Relaxed structures: P4/mbm Mo3B2(100) on Pnma Mg2SiO4(100)

3 cells of Mo3B2(100) on 2 of Mg2SiO4(100), with [010] along [010]; the film is strained by +0.6% and −1.2% in the plane and +0.3% along its normal. The learned potential PET-MAD placed the film on the substrate, for up to three pairs of terminations. DFT then relaxed up to 6 Å on each side of the interface, with the rest of the substrate held and the rest of the film rigid, and the same atoms of each slab alone.

The interface (24 B, 32 Mg, 36 Mo, 64 O and 16 Si atoms), relaxed in r2SCAN+rVV10:
172
Lattice="0 5.9408 0 -9.4787 0 0 0 0 44.8" pbc="T T F"
Mg -7.301 4.458 6.517
Mg -2.562 4.458 6.517
O -8.155 0.153 6.731
O -3.416 0.153 6.731
O -8.153 2.82 6.733
O -3.414 2.82 6.733
Si -7.503 1.486 7.405
Si -2.764 1.486 7.405
O -5.915 1.486 7.564
O -1.175 1.486 7.564
O -6.012 4.456 7.909
O -1.272 4.456 7.909
Mg -4.775 0.046 8.394
Mg -0.036 0.046 8.394
Mg -4.774 2.926 8.393
Mg -0.035 2.926 8.393
O -8.211 1.485 8.925
O -3.471 1.485 8.925
O -8.364 4.456 9.309
O -3.624 4.456 9.309
Si -6.756 4.456 9.414
Si -2.016 4.456 9.414
O -6.049 3.16 10.098
O -1.31 3.16 10.098
O -6.048 5.751 10.101
O -1.308 5.751 10.101
Mg -7.089 1.485 10.644
Mg -2.35 1.485 10.644
Mg -9.43 4.456 11.214
Mg -4.69 4.456 11.214
O -8.416 0.187 11.82
O -3.677 0.187 11.82
O -8.416 2.784 11.82
O -3.677 2.784 11.82
Si -9.132 1.485 12.523
O -6.008 1.485 12.548
Si -4.392 1.485 12.523
O -1.268 1.485 12.548
O -5.793 4.456 12.925
O -1.053 4.456 12.925
Mg -7.109 0 13.474
Mg -2.37 0 13.474
Mg -7.109 2.97 13.474
Mg -2.37 2.97 13.474
O -8.425 1.485 14.023
O -3.686 1.485 14.023
O -8.21 4.456 14.401
Si -5.087 4.456 14.425
O -3.471 4.456 14.401
Si -0.347 4.456 14.425
O -5.802 3.157 15.128
O -1.063 3.157 15.128
O -5.802 5.754 15.128
O -1.063 5.754 15.128
Mg -4.78 1.485 15.736
Mg -0.041 1.485 15.736
Mg -7.15 4.456 16.27
Mg -2.41 4.456 16.27
O -8.172 0.187 16.878
O -3.432 0.187 16.878
O -8.172 2.784 16.878
O -3.432 2.784 16.878
Si -7.456 1.485 17.581
O -5.841 1.485 17.606
Si -2.717 1.485 17.581
O -1.101 1.485 17.606
O -6.056 4.456 17.983
O -1.316 4.456 17.983
Mg -4.739 0 18.532
Mg 0 0 18.532
Mg -4.739 2.97 18.532
Mg 0 2.97 18.532
O -8.162 1.485 19.081
O -3.423 1.485 19.081
O -8.377 4.456 19.458
Si -6.762 4.456 19.483
O -3.638 4.456 19.458
Si -2.022 4.456 19.483
O -6.046 3.157 20.186
O -1.307 3.157 20.186
O -6.046 5.754 20.186
O -1.307 5.754 20.186
Mg -7.06 1.482 20.825
Mg -2.338 1.482 20.776
Mg -9.406 4.443 21.332
Mg -4.724 4.449 21.327
O -3.707 0.189 21.896
O -3.709 2.763 21.891
O -8.399 0.167 22.003
O -8.393 2.77 21.981
Si -4.4 1.476 22.627
O -1.256 1.485 22.639
Si -9.123 1.475 22.664
O -6.012 1.472 22.744
O -5.918 4.429 23.029
O -0.977 4.43 23.054
Mg -2.368 2.978 23.517
Mg -2.359 5.932 23.536
Mg -7.138 2.956 23.71
Mg -7.144 5.922 23.734
O -3.629 1.481 24.096
O -8.47 1.486 24.199
O -3.465 4.452 24.219
Si -5.032 4.454 24.413
Si -0.406 4.486 24.594
O -8.267 4.408 24.778
O -5.585 3.138 25.242
O -5.663 5.717 25.228
O -1.129 5.805 25.192
O -1.161 3.176 25.263
Mg -4.662 1.391 25.781
Mg -0.207 1.51 25.855
Mo -1.865 4.111 27.13
Mo -5.292 4.129 27.176
Mo -8.265 4.241 27.182
B -8.32 2.032 27.893
B -1.994 1.971 27.92
B -5.12 1.996 28
Mo -6.734 0.199 28.327
Mo -3.563 0.199 28.33
Mo -0.39 0.175 28.358
Mo -6.722 3.241 29.118
Mo -0.418 3.244 29.117
Mo -3.549 3.262 29.105
B -8.297 4.909 29.523
B -5.142 4.926 29.499
B -1.991 4.915 29.491
Mo -8.297 1.279 30.165
Mo -5.15 1.279 30.184
Mo -1.983 1.279 30.178
B -8.306 3.579 30.882
B -5.143 3.587 30.871
B -1.986 3.585 30.868
Mo -6.723 5.266 31.244
Mo -3.566 5.259 31.239
Mo -0.406 5.262 31.246
Mo -6.726 2.286 32.146
Mo -3.565 2.287 32.122
Mo -0.403 2.284 32.136
B -8.305 0.597 32.524
B -5.143 0.597 32.525
B -1.985 0.596 32.522
Mo -8.304 4.234 33.195
Mo -5.144 4.234 33.195
Mo -1.985 4.234 33.195
B -8.303 1.938 33.87
B -5.144 1.938 33.87
B -1.984 1.938 33.87
Mo -6.724 0.219 34.219
Mo -3.564 0.219 34.219
Mo -0.405 0.219 34.219
Mo -6.722 3.24 35.129
Mo -3.563 3.24 35.129
Mo -0.403 3.24 35.129
B -8.303 4.929 35.603
B -5.144 4.929 35.603
B -1.984 4.929 35.603
Mo -8.305 1.288 36.169
Mo -5.145 1.288 36.169
Mo -1.986 1.288 36.169
B -8.303 3.572 36.903
B -5.143 3.572 36.903
B -1.984 3.572 36.903
Mo -6.724 5.249 37.32
Mo -3.565 5.249 37.32
Mo -0.405 5.249 37.32
Mo -6.726 2.229 38.02
Mo -3.566 2.229 38.02
Mo -0.406 2.229 38.02
B -8.302 0.678 38.325
B -5.142 0.678 38.325
B -1.982 0.678 38.325

The strained slab of P4/mbm Mo3B2(100) alone (24 B and 36 Mo atoms), relaxed in r2SCAN+rVV10:
60
Lattice="0 5.9408 0 -9.4787 0 0 0 0 25.6" pbc="T T F"
Mo -8.31 4.112 7.248
Mo -5.152 4.112 7.248
Mo -1.993 4.112 7.248
B -8.311 1.962 7.966
B -5.151 1.962 7.966
B -1.992 1.962 7.966
Mo -6.731 0.188 8.296
Mo -3.571 0.188 8.296
Mo -0.412 0.188 8.296
Mo -6.731 3.2 9.13
Mo -3.572 3.2 9.13
Mo -0.412 3.2 9.13
B -8.311 4.896 9.486
B -5.151 4.896 9.486
B -1.992 4.896 9.486
Mo -8.312 1.244 10.191
Mo -5.152 1.244 10.192
Mo -1.992 1.244 10.191
B -8.311 3.543 10.886
B -5.152 3.543 10.886
B -1.992 3.543 10.886
Mo -6.731 5.227 11.235
Mo -3.572 5.227 11.235
Mo -0.412 5.227 11.235
Mo -6.731 2.253 12.153
Mo -3.572 2.253 12.153
Mo -0.412 2.253 12.153
B -8.311 0.562 12.53
B -5.151 0.562 12.53
B -1.992 0.562 12.53
Mo -8.311 4.202 13.202
Mo -5.152 4.202 13.202
Mo -1.992 4.202 13.202
B -8.311 1.906 13.877
B -5.151 1.906 13.877
B -1.992 1.906 13.877
Mo -6.731 0.187 14.226
Mo -3.572 0.187 14.226
Mo -0.412 0.187 14.226
Mo -6.73 3.209 15.136
Mo -3.57 3.209 15.136
Mo -0.411 3.209 15.136
B -8.311 4.898 15.61
B -5.151 4.898 15.61
B -1.992 4.898 15.61
Mo -8.312 1.256 16.176
Mo -5.153 1.256 16.176
Mo -1.993 1.256 16.176
B -8.31 3.541 16.91
B -5.15 3.541 16.91
B -1.991 3.541 16.91
Mo -6.732 5.218 17.327
Mo -3.572 5.218 17.327
Mo -0.412 5.218 17.327
Mo -6.733 2.198 18.027
Mo -3.573 2.198 18.027
Mo -0.414 2.198 18.027
B -8.309 0.646 18.332
B -5.149 0.646 18.332
B -1.99 0.646 18.332

The interface (24 B, 32 Mg, 36 Mo, 64 O and 16 Si atoms), relaxed in r2SCAN+rVV10:
172
Lattice="0 5.9408 0 -9.4787 0 0 0 0 44.8" pbc="T T F"
Mg -7.301 4.458 6.593
Mg -2.562 4.458 6.593
O -8.155 0.153 6.807
O -3.416 0.153 6.807
O -8.153 2.82 6.809
O -3.414 2.82 6.809
Si -7.503 1.486 7.481
Si -2.764 1.486 7.481
O -5.915 1.486 7.639
O -1.175 1.486 7.639
O -6.012 4.456 7.985
O -1.272 4.456 7.985
Mg -4.775 0.046 8.47
Mg -0.036 0.046 8.47
Mg -4.774 2.926 8.469
Mg -0.035 2.926 8.469
O -8.211 1.485 9.001
O -3.471 1.485 9.001
O -8.364 4.456 9.385
O -3.624 4.456 9.385
Si -6.756 4.456 9.49
Si -2.016 4.456 9.49
O -6.049 3.16 10.174
O -1.31 3.16 10.174
O -6.048 5.751 10.177
O -1.308 5.751 10.177
Mg -7.089 1.485 10.72
Mg -2.35 1.485 10.72
Mg -9.43 4.456 11.29
Mg -4.69 4.456 11.29
O -8.416 0.187 11.896
O -3.677 0.187 11.896
O -8.416 2.784 11.896
O -3.677 2.784 11.896
Si -9.132 1.485 12.599
O -6.008 1.485 12.624
Si -4.392 1.485 12.599
O -1.268 1.485 12.624
O -5.793 4.456 13.001
O -1.053 4.456 13.001
Mg -7.109 0 13.55
Mg -2.37 0 13.55
Mg -7.109 2.97 13.55
Mg -2.37 2.97 13.55
O -8.425 1.485 14.099
O -3.686 1.485 14.099
O -8.21 4.456 14.476
Si -5.087 4.456 14.501
O -3.471 4.456 14.476
Si -0.347 4.456 14.501
O -5.802 3.157 15.204
O -1.063 3.157 15.204
O -5.802 5.754 15.204
O -1.063 5.754 15.204
Mg -4.78 1.485 15.812
Mg -0.041 1.485 15.812
Mg -7.15 4.456 16.346
Mg -2.41 4.456 16.346
O -8.172 0.187 16.954
O -3.432 0.187 16.954
O -8.172 2.784 16.954
O -3.432 2.784 16.954
Si -7.456 1.485 17.657
O -5.841 1.485 17.682
Si -2.717 1.485 17.657
O -1.101 1.485 17.682
O -6.056 4.456 18.059
O -1.316 4.456 18.059
Mg -4.739 0 18.608
Mg 0 0 18.608
Mg -4.739 2.97 18.608
Mg 0 2.97 18.608
O -8.162 1.485 19.157
O -3.423 1.485 19.157
O -8.377 4.456 19.534
O -3.638 4.456 19.534
Si -6.762 4.456 19.559
Si -2.022 4.456 19.559
O -6.046 3.157 20.262
O -1.307 3.157 20.262
O -6.046 5.754 20.262
O -1.307 5.754 20.262
Mg -7.08 1.482 20.853
Mg -2.307 1.484 20.889
Mg -4.678 4.44 21.418
Mg -9.465 4.453 21.427
O -8.432 0.197 21.959
O -3.656 0.162 22.046
O -8.442 2.77 21.967
O -3.646 2.771 22.035
Si -9.131 1.476 22.697
O -5.982 1.497 22.732
Si -4.37 1.473 22.701
O -1.265 1.469 22.799
O -5.709 4.449 23.174
O -1.165 4.414 23.155
Mg -7.074 0.006 23.632
Mg -7.143 3.02 23.597
Mg -2.367 2.941 23.78
Mg -2.408 5.888 23.785
O -8.361 1.487 24.165
O -3.69 1.461 24.23
O -8.218 4.519 24.293
Si -0.295 4.503 24.567
Si -5.143 4.442 24.73
O -3.53 4.3 24.861
O -5.983 3.141 25.325
O -5.801 5.789 25.345
O -0.981 5.799 25.284
O -0.775 3.16 25.381
Mg -4.927 1.507 25.732
Mg -9.392 1.379 25.846
Mo -6.543 3.675 27.418
Mo -3.395 3.71 27.485
Mo -0.32 3.712 27.472
B -8.157 2.102 27.792
B -4.952 2.09 27.91
B -1.866 2.09 27.87
Mo -1.837 5.772 28.238
Mo -8.147 5.705 28.277
Mo -5.015 5.731 28.258
B -8.156 3.436 29.024
B -4.995 3.436 29.061
B -1.841 3.438 29.079
Mo -6.585 1.7 29.453
Mo -3.406 1.694 29.503
Mo -0.256 1.705 29.46
Mo -6.575 4.728 30.272
Mo -3.416 4.734 30.254
Mo -0.256 4.741 30.28
B -5.001 0.448 30.687
B -1.831 0.446 30.694
B -8.154 0.455 30.691
Mo -8.156 2.765 31.371
Mo -5 2.763 31.376
Mo -1.831 2.765 31.379
B -8.154 5.059 32.014
B -4.991 5.057 32.009
B -1.838 5.06 32.014
Mo -6.575 0.836 32.437
Mo -3.417 0.832 32.443
Mo -0.252 0.837 32.439
Mo -6.574 3.795 33.326
Mo -3.415 3.795 33.326
Mo -0.255 3.795 33.326
B -8.154 2.098 33.712
B -4.994 2.098 33.712
B -1.835 2.098 33.712
Mo -8.154 5.736 34.34
Mo -4.994 5.736 34.34
Mo -1.835 5.736 34.34
B -8.155 3.426 35.047
B -4.995 3.426 35.047
B -1.836 3.426 35.047
Mo -6.574 1.764 35.459
Mo -3.415 1.764 35.459
Mo -0.255 1.764 35.459
Mo -6.573 4.68 36.273
Mo -3.414 4.68 36.273
Mo -0.254 4.68 36.273
B -8.153 0.482 36.643
B -4.994 0.482 36.643
B -1.834 0.482 36.643
Mo -8.152 2.771 37.466
Mo -4.992 2.771 37.466
Mo -1.832 2.771 37.466
B -8.154 5.118 37.863
B -4.995 5.118 37.863
B -1.835 5.118 37.863
Mo -6.573 0.705 38.219
Mo -3.414 0.705 38.219
Mo -0.254 0.705 38.219

The strained slab of P4/mbm Mo3B2(100) alone (24 B and 36 Mo atoms), relaxed in r2SCAN+rVV10:
60
Lattice="0 5.9408 0 -9.4787 0 0 0 0 24" pbc="T T F"
Mo -6.558 3.703 6.672
Mo -3.398 3.703 6.672
Mo -0.239 3.703 6.672
B -8.137 2.123 7.001
B -4.978 2.123 7.001
B -1.818 2.123 7.001
Mo -8.138 5.765 7.351
Mo -4.978 5.765 7.351
Mo -1.818 5.765 7.351
B -8.138 3.429 8.235
B -4.978 3.429 8.235
B -1.818 3.429 8.235
Mo -6.558 1.665 8.629
Mo -3.398 1.665 8.629
Mo -0.239 1.665 8.629
Mo -6.558 4.731 9.394
Mo -3.398 4.731 9.394
Mo -0.239 4.731 9.394
B -8.138 0.44 9.827
B -4.978 0.44 9.827
B -1.818 0.44 9.827
Mo -8.138 2.755 10.509
Mo -4.978 2.755 10.509
Mo -1.819 2.755 10.509
B -8.138 5.045 11.147
B -4.978 5.045 11.147
B -1.818 5.045 11.147
Mo -6.558 0.804 11.571
Mo -3.398 0.804 11.571
Mo -0.239 0.804 11.571
Mo -6.558 3.774 12.46
Mo -3.398 3.774 12.46
Mo -0.239 3.774 12.46
B -8.137 2.077 12.847
B -4.978 2.077 12.847
B -1.818 2.077 12.847
Mo -8.138 5.715 13.474
Mo -4.978 5.715 13.474
Mo -1.818 5.715 13.474
B -8.138 3.405 14.181
B -4.979 3.405 14.181
B -1.819 3.405 14.181
Mo -6.558 1.742 14.593
Mo -3.399 1.742 14.593
Mo -0.239 1.742 14.593
Mo -6.557 4.659 15.408
Mo -3.397 4.659 15.408
Mo -0.238 4.659 15.408
B -8.137 0.461 15.777
B -4.977 0.461 15.777
B -1.818 0.461 15.777
Mo -8.135 2.749 16.601
Mo -4.976 2.749 16.601
Mo -1.816 2.749 16.601
B -8.138 5.096 16.998
B -4.978 5.096 16.998
B -1.819 5.096 16.998
Mo -6.557 0.684 17.354
Mo -3.397 0.684 17.354
Mo -0.238 0.684 17.354

The interface (24 B, 32 Mg, 36 Mo, 64 O and 16 Si atoms), relaxed in r2SCAN+rVV10:
172
Lattice="0 5.9408 0 -9.4787 0 0 0 0 46.08" pbc="T T F"
Mg -7.301 4.458 6.995
Mg -2.562 4.458 6.995
O -8.155 0.153 7.209
O -3.416 0.153 7.209
O -8.153 2.82 7.211
O -3.414 2.82 7.211
Si -7.503 1.486 7.883
Si -2.764 1.486 7.883
O -5.915 1.486 8.042
O -1.175 1.486 8.042
O -6.012 4.456 8.387
O -1.272 4.456 8.387
Mg -4.775 0.046 8.872
Mg -0.036 0.046 8.872
Mg -4.774 2.926 8.871
Mg -0.035 2.926 8.871
O -8.211 1.485 9.403
O -3.471 1.485 9.403
O -8.364 4.456 9.787
O -3.624 4.456 9.787
Si -6.756 4.456 9.892
Si -2.016 4.456 9.892
O -6.049 3.16 10.576
O -1.31 3.16 10.576
O -6.048 5.751 10.579
O -1.308 5.751 10.579
Mg -7.089 1.485 11.122
Mg -2.35 1.485 11.122
Mg -9.43 4.456 11.692
Mg -4.69 4.456 11.692
O -8.416 0.187 12.298
O -3.677 0.187 12.298
O -8.416 2.784 12.298
O -3.677 2.784 12.298
Si -9.132 1.485 13.001
O -6.008 1.485 13.026
Si -4.392 1.485 13.001
O -1.268 1.485 13.026
O -5.793 4.456 13.403
O -1.053 4.456 13.403
Mg -7.109 0 13.952
Mg -2.37 0 13.952
Mg -7.109 2.97 13.952
Mg -2.37 2.97 13.952
O -8.425 1.485 14.501
O -3.686 1.485 14.501
O -8.21 4.456 14.879
Si -5.087 4.456 14.903
O -3.471 4.456 14.879
Si -0.347 4.456 14.903
O -5.802 3.157 15.606
O -1.063 3.157 15.606
O -5.802 5.754 15.606
O -1.063 5.754 15.606
Mg -4.78 1.485 16.214
Mg -0.041 1.485 16.214
Mg -7.15 4.456 16.748
Mg -2.41 4.456 16.748
O -8.172 0.187 17.356
O -3.432 0.187 17.356
O -8.172 2.784 17.356
O -3.432 2.784 17.356
Si -7.456 1.485 18.059
O -5.841 1.485 18.084
Si -2.717 1.485 18.059
O -1.101 1.485 18.084
O -6.056 4.456 18.461
O -1.316 4.456 18.461
Mg -4.739 0 19.01
Mg 0 0 19.01
Mg -4.739 2.97 19.01
Mg 0 2.97 19.01
O -8.162 1.485 19.559
O -3.423 1.485 19.559
O -8.377 4.456 19.936
O -3.638 4.456 19.936
Si -6.762 4.456 19.961
Si -2.022 4.456 19.961
O -6.046 3.157 20.664
O -1.307 3.157 20.664
O -6.046 5.754 20.664
O -1.307 5.754 20.664
Mg -7.053 1.49 21.276
Mg -2.336 1.483 21.258
Mg -9.443 4.473 21.826
Mg -4.725 4.459 21.844
O -8.405 0.207 22.391
O -3.69 0.189 22.365
O -8.406 2.813 22.433
O -3.697 2.775 22.378
Si -9.118 1.502 23.083
Si -4.394 1.478 23.082
O -6.006 1.48 23.189
O -1.249 1.477 23.152
O -5.852 4.537 23.625
O -1.029 4.494 23.579
Mg -2.412 5.878 24.048
Mg -2.358 2.971 24.052
Mg -7.17 5.916 24.092
Mg -7.133 3.014 24.18
O -3.626 1.448 24.554
O -8.414 1.477 24.598
O -3.47 4.389 24.816
Si -5.034 4.38 25.073
Si -0.404 4.437 25.12
O -8.275 4.517 25.087
O -5.714 3.041 25.664
O -1.077 3.094 25.711
O -1.16 5.717 25.856
O -5.477 5.642 26.017
Mg -4.71 1.508 26.141
Mg -0.187 1.472 26.057
B -3.297 1.083 28.04
B -6.494 1.192 28.125
Mo -1.659 5.511 28.138
B -0.12 1.133 28.223
Mo -4.989 5.486 28.228
Mo -8.013 5.48 28.391
Mo -8.035 2.494 29.113
Mo -4.875 2.461 29.107
Mo -1.738 2.459 29.077
B -3.306 4.19 29.38
B -0.162 4.165 29.435
B -6.45 4.154 29.453
Mo -6.457 0.492 30.229
Mo -3.292 0.486 30.169
Mo -0.175 0.484 30.239
B -6.461 2.826 30.807
B -3.298 2.82 30.78
B -0.156 2.822 30.797
Mo -8.046 4.484 31.25
Mo -4.875 4.5 31.217
Mo -1.735 4.495 31.206
Mo -4.879 1.566 32.141
Mo -1.734 1.566 32.147
Mo -8.049 1.553 32.155
B -6.46 5.784 32.507
B -3.305 5.786 32.491
B -0.153 5.781 32.512
Mo -6.466 3.483 33.183
Mo -3.307 3.483 33.183
Mo -0.147 3.483 33.183
B -6.466 1.183 33.86
B -3.307 1.183 33.86
B -0.147 1.183 33.86
Mo -8.046 5.429 34.22
Mo -4.887 5.429 34.22
Mo -1.727 5.429 34.22
Mo -8.047 2.464 35.145
Mo -4.887 2.464 35.145
Mo -1.728 2.464 35.145
B -6.466 4.149 35.494
B -3.307 4.149 35.494
B -0.147 4.149 35.494
Mo -6.469 0.509 36.182
Mo -3.309 0.509 36.182
Mo -0.15 0.509 36.182
B -6.468 2.758 36.907
B -3.308 2.758 36.907
B -0.149 2.758 36.907
Mo -8.047 4.456 37.261
Mo -4.887 4.456 37.261
Mo -1.728 4.456 37.261
Mo -8.044 1.51 38.083
Mo -4.885 1.51 38.083
Mo -1.725 1.51 38.083
B -6.469 5.733 38.417
B -3.31 5.733 38.417
B -0.15 5.733 38.417
Mo -6.47 3.615 39.113
Mo -3.31 3.615 39.113
Mo -0.151 3.615 39.113

The strained slab of P4/mbm Mo3B2(100) alone (24 B and 36 Mo atoms), relaxed in r2SCAN+rVV10:
60
Lattice="0 5.9408 0 -9.4787 0 0 0 0 25.6" pbc="T T F"
B -6.48 1.155 7.236
B -3.321 1.155 7.236
B -0.161 1.155 7.236
Mo -8.06 5.527 7.591
Mo -4.9 5.527 7.591
Mo -1.741 5.527 7.591
Mo -8.06 2.49 8.281
Mo -4.901 2.49 8.281
Mo -1.741 2.49 8.281
B -6.48 4.163 8.655
B -3.321 4.163 8.655
B -0.161 4.163 8.655
Mo -6.481 0.52 9.415
Mo -3.321 0.52 9.415
Mo -0.161 0.52 9.415
B -6.48 2.845 9.99
B -3.321 2.845 9.99
B -0.161 2.845 9.99
Mo -8.06 4.515 10.468
Mo -4.901 4.515 10.468
Mo -1.741 4.515 10.468
Mo -8.06 1.589 11.359
Mo -4.901 1.589 11.359
Mo -1.741 1.589 11.359
B -6.48 5.811 11.722
B -3.321 5.811 11.722
B -0.161 5.811 11.722
Mo -6.48 3.506 12.399
Mo -3.321 3.506 12.399
Mo -0.161 3.506 12.399
B -6.48 1.206 13.076
B -3.321 1.206 13.076
B -0.161 1.206 13.076
Mo -8.06 5.452 13.436
Mo -4.901 5.452 13.436
Mo -1.741 5.452 13.436
Mo -8.061 2.487 14.361
Mo -4.901 2.487 14.361
Mo -1.741 2.487 14.361
B -6.48 4.172 14.71
B -3.321 4.172 14.71
B -0.161 4.172 14.71
Mo -6.483 0.532 15.398
Mo -3.323 0.532 15.398
Mo -0.164 0.532 15.398
B -6.482 2.781 16.123
B -3.322 2.781 16.123
B -0.162 2.781 16.123
Mo -8.061 4.479 16.477
Mo -4.901 4.479 16.477
Mo -1.742 4.479 16.477
Mo -8.058 1.533 17.299
Mo -4.899 1.533 17.299
Mo -1.739 1.533 17.299
B -6.483 5.756 17.633
B -3.324 5.756 17.633
B -0.164 5.756 17.633
Mo -6.484 3.639 18.329
Mo -3.324 3.639 18.329
Mo -0.165 3.639 18.329
